Relaxed surfaces of Al4CO4 (Cmc21)

Miller indices refer to the conventional cell with roughly a = 5.8 Å, b = 8.5 Å, c = 9.1 Å. A slab's termination, or an adsorbate's site, needn't be the most stable one. Unless it was free, the lattice is the bulk crystal's, which may come from another functional.

A (100) slab (32 Al, 8 C and 32 O atoms), relaxed in r2SCAN+rVV10:
72
Lattice="8.5098 0 0 0 9.0789 0 0 0 25.3367" pbc="T T F"
O 0.648 4.206 7.131
O 7.862 8.746 7.131
Al 1.725 3.082 7.686
Al 6.785 7.621 7.686
O 3.396 2.979 8.218
O 5.114 7.518 8.218
Al 7.956 4.463 8.409
Al 0.553 9.003 8.409
O 1.409 1.554 8.492
O 7.101 6.093 8.492
C 6.713 3.029 8.554
C 1.797 7.568 8.554
Al 5 3.591 8.654
Al 3.51 8.131 8.654
Al 2.83 1.819 9.633
Al 5.68 6.358 9.633
O 3.944 0.444 9.691
O 4.565 4.983 9.691
O 7.861 0.195 9.794
O 0.648 4.734 9.794
Al 7.091 1.855 9.943
Al 1.418 6.394 9.943
C 2.666 2.878 11.192
Al 3.693 4.521 11.242
C 5.844 7.418 11.192
Al 4.817 9.061 11.242
O 5.938 1.361 11.34
O 8.118 2.554 11.274
Al 0.905 3.714 11.263
O 2.572 5.901 11.34
O 0.392 7.093 11.274
Al 7.605 8.254 11.263
O 3.649 0.177 12.572
Al 7.171 1.822 12.586
O 4.861 4.717 12.572
Al 1.339 6.361 12.586
O 7.904 0.177 12.765
Al 2.916 1.822 12.75
O 0.606 4.717 12.765
Al 5.593 6.361 12.75
O 1.683 1.361 13.996
O 6.826 5.901 13.996
O 3.863 2.554 14.063
C 6.921 2.878 14.145
Al 5.16 3.714 14.074
Al 7.948 4.521 14.095
O 4.647 7.093 14.063
C 1.589 7.418 14.145
Al 3.35 8.254 14.074
Al 0.562 9.061 14.095
Al 2.836 1.855 15.394
Al 5.673 6.394 15.394
O 3.606 0.195 15.542
O 4.903 4.734 15.542
O 8.199 0.444 15.645
O 0.311 4.983 15.645
Al 7.085 1.819 15.704
Al 1.425 6.358 15.704
Al 0.745 3.591 16.682
Al 7.765 8.131 16.682
O 5.664 1.554 16.845
C 2.458 3.029 16.783
O 2.846 6.093 16.845
C 6.052 7.568 16.783
Al 3.702 4.463 16.928
Al 4.808 9.003 16.928
O 7.651 2.979 17.119
O 0.859 7.518 17.119
Al 5.98 3.082 17.651
Al 2.53 7.621 17.651
O 4.903 4.206 18.206
O 3.607 8.746 18.206

A (100) slab (48 Al, 12 C and 48 O atoms), relaxed in r2SCAN+rVV10 with the first 44 atoms held:
108
Lattice="8.5098 0 0 0 9.0789 0 0 0 31.0736" pbc="T T F"
Al 7.106 1.896 12.546
Al 1.404 6.435 12.546
O 3.694 0.299 12.64
O 4.816 4.838 12.64
O 7.949 0.299 12.697
O 0.561 4.838 12.697
Al 2.851 1.896 12.79
Al 5.659 6.435 12.79
O 1.649 1.408 14.103
O 3.755 2.71 14.103
C 6.85 2.945 14.103
Al 5.118 3.802 14.103
Al 7.99 4.53 14.103
O 6.861 5.947 14.103
O 4.755 7.25 14.103
C 1.66 7.484 14.103
Al 3.392 8.341 14.103
Al 0.52 9.07 14.103
Al 2.851 1.896 15.415
Al 5.659 6.435 15.415
O 7.949 0.299 15.508
O 0.561 4.838 15.508
O 3.694 0.299 15.565
O 4.816 4.838 15.565
Al 7.106 1.896 15.659
Al 1.404 6.435 15.659
O 5.904 1.408 16.971
O 8.01 2.71 16.971
C 2.595 2.945 16.971
Al 0.863 3.802 16.971
Al 3.735 4.53 16.971
O 2.606 5.947 16.971
O 0.5 7.25 16.971
C 5.914 7.484 16.971
Al 7.647 8.341 16.971
Al 4.774 9.07 16.971
Al 7.106 1.896 18.283
Al 1.404 6.435 18.283
O 3.694 0.299 18.377
O 7.949 0.299 18.434
O 0.561 4.838 18.434
O 4.816 4.838 18.377
Al 2.851 1.896 18.527
Al 5.659 6.435 18.527
O 0.654 4.268 7.101
O 7.855 8.807 7.101
Al 1.727 3.16 7.699
Al 6.783 7.699 7.699
O 3.392 3.058 8.255
O 5.118 7.597 8.255
Al 7.953 4.531 8.369
Al 0.557 9.07 8.369
O 1.409 1.624 8.496
C 6.717 3.087 8.498
O 7.101 6.164 8.496
C 1.793 7.626 8.498
Al 5.011 3.659 8.654
Al 3.499 8.198 8.654
O 7.85 0.257 9.749
O 3.899 0.489 9.732
Al 2.815 1.889 9.659
O 0.659 4.796 9.749
O 4.61 5.029 9.732
Al 5.695 6.428 9.659
Al 7.087 1.922 9.899
Al 1.422 6.462 9.899
O 8.077 2.644 11.242
C 2.637 2.949 11.223
Al 0.872 3.796 11.238
O 0.433 7.184 11.242
C 5.873 7.488 11.223
Al 7.638 8.336 11.238
Al 4.811 0.045 11.263
O 5.914 1.434 11.284
Al 3.699 4.585 11.263
O 2.596 5.973 11.284
Al 0.556 0.045 19.81
O 1.659 1.434 19.79
O 3.822 2.644 19.831
Al 5.127 3.796 19.836
Al 7.954 4.585 19.81
O 6.851 5.973 19.79
O 4.688 7.184 19.831
Al 3.383 8.336 19.836
C 6.892 2.949 19.851
C 1.618 7.488 19.851
Al 2.832 1.922 21.174
Al 5.677 6.462 21.174
O 3.595 0.257 21.324
O 8.154 0.489 21.342
O 4.914 4.796 21.324
O 0.355 5.029 21.342
Al 7.07 1.889 21.415
Al 1.44 6.428 21.415
Al 0.756 3.659 22.42
Al 7.754 8.198 22.42
O 5.664 1.624 22.578
C 2.462 3.087 22.575
O 2.846 6.164 22.578
C 6.048 7.626 22.575
Al 3.698 4.531 22.705
Al 4.812 9.07 22.705
O 7.647 3.058 22.819
O 0.863 7.597 22.819
Al 5.982 3.16 23.375
Al 2.528 7.699 23.375
O 4.909 4.268 23.972
O 3.6 8.807 23.972
